Relaxed structures: Fm-3m K2SnCl6(110) on I-42d CuInSe2(110)

2 cells of K2SnCl6(110) on 3 of CuInSe2(110), with [1-10] along [1-11]; the film is strained by +1.8% and +1.4% in the plane and −0.6% along its normal. The learned potential PET-MAD placed the film on the substrate, for up to three pairs of terminations. DFT then relaxed up to 6 Å on each side of the interface, with the rest of the substrate held and the rest of the film rigid, and the same atoms of each slab alone.

The interface (72 Cl, 33 Cu, 33 In, 24 K, 66 Se and 12 Sn atoms), relaxed in r2SCAN+rVV10:
240
Lattice="7.1032 0 0 -0.067 20.0671 0 0 0 57.6" pbc="T T F"
Se 2.552 0.927 7.062
Se 0.162 7.616 7.062
Se 4.876 14.305 7.062
Se 4.715 4.078 7.229
Se 2.325 10.767 7.229
Se 7.038 17.456 7.229
In 5.195 6.515 7.933
In 2.805 13.204 7.933
In 0.415 19.893 7.933
Cu 2.667 3.074 7.95
Cu 0.277 9.763 7.95
Cu 4.99 16.452 7.95
Cu 3.309 0.126 9.171
Cu 0.919 6.815 9.171
Cu 5.632 13.504 9.171
Se 1.193 4.343 9.274
Se 5.906 11.032 9.274
Se 3.516 17.721 9.274
In 5.916 3.265 9.376
In 3.526 9.954 9.376
In 1.136 16.643 9.376
Se 5.732 0.689 9.506
Se 3.342 7.378 9.506
Se 0.952 14.067 9.506
Se 2.285 0.762 11.275
Se 6.998 7.451 11.275
Se 4.608 14.14 11.275
In 2.359 3.377 11.398
Cu 4.705 6.684 11.382
In -0.031 10.066 11.398
Cu 2.314 13.372 11.382
In 4.682 16.756 11.398
Cu 7.028 20.061 11.382
Se 4.801 4.273 11.532
Se 2.411 10.962 11.532
Se 0.021 17.651 11.532
Se 5.988 0.937 13.323
Se 3.598 7.626 13.323
Se 1.207 14.315 13.323
In 3.552 0 13.446
Cu 5.908 3.345 13.446
In 1.161 6.689 13.446
Cu 3.518 10.034 13.446
In 5.875 13.378 13.446
Cu 1.128 16.723 13.446
Se 1.099 4.08 13.57
Se 5.812 10.769 13.57
Se 3.422 17.458 13.57
Se 4.65 4.08 15.368
Se 2.26 10.769 15.368
Se 6.973 17.458 15.368
In 0 0 15.492
Cu 2.357 3.345 15.492
In 4.713 6.689 15.492
Cu -0.034 10.034 15.492
In 2.323 13.378 15.492
Cu 4.68 16.723 15.492
Se 2.436 0.937 15.616
Se 0.046 7.626 15.616
Se 4.759 14.315 15.616
Se 1.241 4.282 17.414
Se 5.954 10.971 17.414
Se 3.564 17.66 17.414
Cu 3.552 0 17.538
In 5.908 3.345 17.538
Cu 1.161 6.689 17.538
In 3.518 10.034 17.538
Cu 5.875 13.378 17.538
In 1.128 16.723 17.538
Se 5.845 0.735 17.661
Se 3.455 7.424 17.661
Se 1.065 14.113 17.661
Se 2.294 0.735 19.46
Se 7.007 7.424 19.46
Se 4.617 14.113 19.46
Cu 0 0 19.583
In 2.357 3.345 19.583
Cu 4.713 6.689 19.583
In -0.034 10.034 19.583
Cu 2.323 13.378 19.583
In 4.68 16.723 19.583
Se 4.793 4.282 19.707
Se 2.403 10.971 19.707
Se 0.012 17.66 19.707
Se 5.988 0.937 21.506
Se 3.598 7.626 21.506
Se 1.207 14.315 21.506
In 3.552 0 21.629
Cu 5.908 3.345 21.629
In 1.161 6.689 21.629
Cu 3.518 10.034 21.629
In 5.875 13.378 21.629
Cu 1.128 16.723 21.629
Se 1.099 4.08 21.753
Se 5.812 10.769 21.753
Se 3.422 17.458 21.753
Se 4.636 4.094 23.511
Se 6.975 17.44 23.545
Se 2.284 10.777 23.556
Cu 2.35 3.321 23.681
In 4.679 6.695 23.688
Cu 0.004 10.011 23.651
In 2.322 13.393 23.677
Cu 4.652 16.791 23.732
In 7.013 20.04 23.67
Se 2.414 0.91 23.835
Se 0.025 7.611 23.803
Se 4.748 14.361 23.779
Se 5.943 11.078 25.466
In 5.972 3.317 25.611
Se 1.251 4.377 25.559
In 3.573 10.052 25.732
In 1.15 16.768 25.739
Se 3.557 17.735 25.668
Se 5.711 0.744 25.758
Se 3.361 7.44 25.826
Cu 5.799 13.497 25.756
Se 1.046 14.152 25.823
Cu 0.977 6.809 25.903
Cu 3.277 0.105 25.985
In 0.258 9.73 27.113
Cu 0.297 20.038 27.101
Cu 5.031 6.479 27.166
Cu 2.685 13.187 27.201
In 4.939 16.362 27.402
In 2.539 3.2 27.474
Se 4.91 4.18 27.79
Se -0.035 17.779 27.799
Se 7.005 7.414 27.938
Se 2.403 10.937 27.889
Se 4.802 13.883 27.861
Se 2.312 0.753 28.066
Cl 1.397 4.829 29.497
Cl 1.316 15.134 29.598
Cl 4.567 16.535 30.2
Cl 4.596 6.275 30.272
Cl 1.898 8.216 30.962
Cl 1.886 18.41 31.044
K 6.131 3.433 31.175
K 6.152 13.646 31.22
Sn 2.528 5.94 31.474
Sn 2.452 16.101 31.486
K 6.017 8.383 31.966
Cl 3.149 13.804 32.029
K 6.037 18.537 31.975
Cl 3.143 3.638 32.051
Cl 0.467 5.689 32.789
Cl 0.486 15.878 32.952
Cl 0.687 1.117 33.227
Cl 0.661 11.128 33.22
Cl 4.357 0.812 33.27
Cl 4.324 10.855 33.257
Cl 3.778 16.773 33.449
Cl 3.694 6.653 33.521
Cl 5.963 3.539 34.904
Cl 5.945 13.568 34.885
Sn 6.079 1.119 34.982
Sn 6.047 11.146 34.971
K 2.491 3.778 35.115
Cl 6.183 8.699 35.147
K 2.468 13.822 35.094
K 2.439 8.914 35.213
Cl 6.16 18.743 35.16
K 2.394 18.922 35.196
Cl 0.718 1.174 36.714
Cl 4.356 1.181 36.714
Cl 0.684 11.208 36.714
Cl 4.322 11.214 36.714
Cl 0.788 6.195 36.755
Cl 4.253 6.188 36.756
Cl 0.754 16.229 36.755
Cl 4.219 16.222 36.756
Cl 2.517 3.742 38.474
K 6.081 3.692 38.472
Sn 2.52 6.193 38.471
Cl 2.524 8.643 38.469
K 6.063 8.693 38.47
K 6.047 13.726 38.472
Cl 2.484 13.776 38.474
Sn 2.486 16.226 38.471
Cl 2.49 18.677 38.469
K 6.03 18.727 38.47
Cl 0.718 1.171 40.228
Cl 4.356 1.178 40.228
Cl 0.787 6.197 40.187
Cl 4.253 6.191 40.187
Cl 0.684 11.205 40.228
Cl 4.322 11.212 40.228
Cl 0.754 16.231 40.187
Cl 4.219 16.224 40.187
Sn 6.088 1.176 41.944
Cl 6.092 3.627 41.942
K 2.528 3.676 41.943
K 2.512 8.709 41.945
Cl 6.052 8.759 41.947
Sn 6.055 11.21 41.944
K 2.495 13.71 41.943
Cl 6.059 13.66 41.942
K 2.479 18.742 41.945
Cl 6.018 18.793 41.947
Cl 0.718 1.174 43.66
Cl 4.356 1.181 43.66
Cl 0.788 6.195 43.701
Cl 4.253 6.188 43.702
Cl 0.684 11.208 43.66
Cl 4.322 11.214 43.66
Cl 0.754 16.229 43.701
Cl 4.219 16.222 43.702
Cl 2.499 3.746 45.384
K 6.081 3.666 45.413
Sn 2.52 6.193 45.415
Cl 2.538 8.64 45.381
K 6.058 8.718 45.412
K 6.047 13.7 45.413
Cl 2.466 13.779 45.384
Sn 2.486 16.226 45.415
Cl 2.505 18.674 45.381
K 6.025 18.751 45.412
Cl 0.677 1.157 47.117
Cl 4.387 1.198 47.12
Cl 0.644 11.191 47.117
Cl 4.354 11.232 47.12
Cl 0.81 6.214 47.164
Cl 4.225 6.173 47.167
Cl 0.776 16.247 47.164
Cl 4.191 16.207 47.167
K 2.524 3.382 48.624
K 2.509 9.012 48.629
K 2.49 13.415 48.624
K 2.476 19.045 48.629
Cl 6.119 3.618 48.827
Cl 6.017 8.768 48.826
Cl 6.086 13.651 48.827
Cl 5.983 18.802 48.826
Sn 6.086 1.176 48.933
Sn 6.052 11.209 48.933
Cl 0.789 1.154 50.532
Cl 4.286 1.197 50.537
Cl 0.756 11.187 50.532
Cl 4.252 11.23 50.537

The strained slab of Fm-3m K2SnCl6(110) alone (72 Cl, 24 K and 12 Sn atoms), relaxed in r2SCAN+rVV10:
108
Lattice="7.1032 0 0 -0.067 20.0671 0 0 0 34.56" pbc="T T F"
Cl 4.34 6.115 6.97
Cl 0.724 6.29 6.972
Cl 4.299 16.143 6.969
Cl 0.683 16.32 6.973
Sn 2.533 6.202 8.567
Sn 2.494 16.234 8.567
Cl 2.403 3.764 8.69
Cl 2.663 8.64 8.691
Cl 2.364 13.796 8.695
Cl 2.625 18.672 8.686
K 6.133 4.016 8.862
K 6.04 8.396 8.869
K 6.094 14.048 8.865
K 5.998 18.429 8.868
Cl 0.709 1.117 10.326
Cl 4.393 1.25 10.325
Cl 0.675 11.148 10.326
Cl 4.359 11.286 10.325
Cl 4.231 6.121 10.382
Cl 0.837 6.283 10.384
Cl 4.193 16.157 10.382
Cl 0.799 16.32 10.385
Sn 6.102 1.185 12.067
Cl 6.158 3.631 12.101
K 2.539 3.699 12.07
K 2.528 8.695 12.073
Cl 6.011 8.773 12.105
Sn 6.069 11.219 12.067
K 2.502 13.737 12.072
Cl 6.126 13.664 12.102
K 2.492 18.729 12.072
Cl 5.979 18.807 12.105
Cl 0.732 1.183 13.785
Cl 4.37 1.189 13.785
Cl 0.802 6.204 13.827
Cl 4.267 6.197 13.827
Cl 0.699 11.216 13.785
Cl 4.337 11.223 13.785
Cl 0.769 16.237 13.827
Cl 4.234 16.231 13.827
K 6.095 3.701 15.544
Cl 2.532 3.751 15.545
Sn 2.534 6.202 15.543
Cl 2.538 8.652 15.541
K 6.078 8.702 15.541
K 6.062 13.735 15.544
Cl 2.498 13.785 15.545
Sn 2.501 16.235 15.543
Cl 2.505 18.686 15.541
K 6.044 18.736 15.541
Cl 0.732 1.18 17.3
Cl 4.37 1.187 17.3
Cl 0.802 6.206 17.258
Cl 4.267 6.2 17.258
Cl 0.699 11.214 17.3
Cl 4.337 11.22 17.3
Cl 0.768 16.24 17.258
Cl 4.234 16.233 17.258
Sn 6.103 1.185 19.016
Cl 6.107 3.635 19.014
K 2.543 3.685 19.014
K 2.527 8.718 19.017
Cl 6.066 8.768 19.018
Sn 6.069 11.218 19.016
K 2.51 13.719 19.014
Cl 6.073 13.669 19.014
K 2.493 18.751 19.017
Cl 6.033 18.801 19.018
Cl 0.732 1.183 20.731
Cl 4.37 1.189 20.731
Cl 0.699 11.216 20.731
Cl 4.337 11.223 20.731
Cl 0.802 6.204 20.773
Cl 4.267 6.197 20.773
Cl 0.769 16.237 20.773
Cl 4.234 16.231 20.773
K 6.096 3.675 22.485
Cl 2.514 3.755 22.455
Sn 2.534 6.202 22.487
Cl 2.553 8.649 22.453
K 6.073 8.726 22.483
K 6.062 13.709 22.485
Cl 2.48 13.788 22.455
Sn 2.501 16.235 22.487
Cl 2.519 18.683 22.453
K 6.039 18.76 22.483
Cl 0.692 1.166 24.189
Cl 4.402 1.207 24.191
Cl 0.824 6.223 24.235
Cl 4.239 6.182 24.239
Cl 0.658 11.2 24.189
Cl 4.368 11.24 24.191
Cl 4.206 16.216 24.239
Cl 0.791 16.256 24.235
K 2.538 3.391 25.696
K 2.524 9.021 25.701
K 2.505 13.424 25.696
K 2.49 19.054 25.701
Cl 6.134 3.626 25.898
Cl 6.032 8.777 25.897
Cl 6.1 13.66 25.898
Cl 5.998 18.811 25.897
Sn 6.1 1.185 26.004
Sn 6.067 11.218 26.004
Cl 0.804 1.163 27.604
Cl 4.3 1.206 27.608
Cl 0.77 11.196 27.604
Cl 4.267 11.239 27.608
